Relaxed point defects in U3Zr2C5 (C2/m)

Each is one defect in a periodic cell, named by the atoms that it adds and removes. Nearby atoms may have rearranged, and its site needn't be the most stable one. Unless it was free, the lattice is the bulk crystal's, which may come from another functional.

One C vacancy (C39U24Zr16), relaxed in r2SCAN:
79
Lattice="-4.2054 6.8558 7.3303 4.2054 6.8558 -7.3303 -3.165 0 -14.6669" pbc="T T T"
C -1.012 3.501 -18.359
C -1.012 10.21 -18.359
Zr -0.04 6.856 -16.054
C -1.582 5.144 -15.378
C -1.582 8.568 -15.378
U -3.162 3.423 -14.659
U -3.162 10.289 -14.659
C 1.033 6.856 -13.94
Zr -0.519 5.148 -13.24
Zr -0.519 8.564 -13.24
C -2.062 3.417 -12.475
C -2.072 6.856 -12.465
C -2.062 10.295 -12.475
U -3.724 1.651 -11.727
U -3.694 5.128 -11.743
U 2.104 6.856 -11.722
U -3.694 8.583 -11.743
U -3.724 12.06 -11.727
C 0.53 5.146 -10.993
C -5.263 6.856 -11.008
C 0.53 8.566 -10.993
U -1.051 3.423 -10.269
U -1.046 6.856 -10.259
U -1.051 10.288 -10.269
C -2.703 1.702 -9.529
C -2.685 5.136 -9.529
C 3.16 6.856 -9.465
C -2.685 8.575 -9.529
C -2.703 12.009 -9.529
Zr -4.227 3.411 -8.768
Zr -4.227 10.3 -8.768
Zr 1.567 5.141 -8.746
Zr -4.232 6.856 -8.749
Zr 1.567 8.57 -8.746
C 0.013 3.432 -8.055
C 0.016 6.856 -8.054
C 0.013 10.279 -8.055
C -5.783 5.142 -8.049
C -5.783 8.57 -8.049
U -1.587 1.72 -7.335
U -1.578 5.142 -7.343
U 4.177 6.856 -7.292
U -1.578 8.569 -7.343
U -1.587 11.991 -7.335
C -3.194 3.429 -6.62
C 2.603 5.153 -6.598
C -3.2 6.856 -6.611
C 2.603 8.559 -6.598
C -3.194 10.283 -6.62
Zr 1.067 3.437 -5.917
Zr -4.669 5.058 -5.95
Zr 1.029 6.856 -5.915
Zr -4.669 8.654 -5.95
Zr 1.067 10.274 -5.917
C -0.475 1.717 -5.144
C -0.493 5.138 -5.146
C -0.493 8.573 -5.146
C -0.475 11.995 -5.144
U -2.109 3.423 -4.401
U -2.143 6.856 -4.412
U -2.109 10.289 -4.401
C -3.701 5.139 -3.668
C 2.068 6.856 -3.653
C -3.701 8.573 -3.668
U 0.551 1.724 -2.931
U 0.52 5.142 -2.927
U -5.294 6.856 -2.923
U 0.52 8.569 -2.927
U 0.551 11.988 -2.931
C -1.096 3.429 -2.182
C -1.113 6.856 -2.2
C -1.096 10.282 -2.182
Zr -2.654 5.141 -1.43
Zr -2.654 8.571 -1.43
C -4.219 6.856 -0.754
U -0.01 6.856 0.002
C -1.597 5.139 0.71
C -1.597 8.573 0.71
Zr -3.145 6.856 1.408
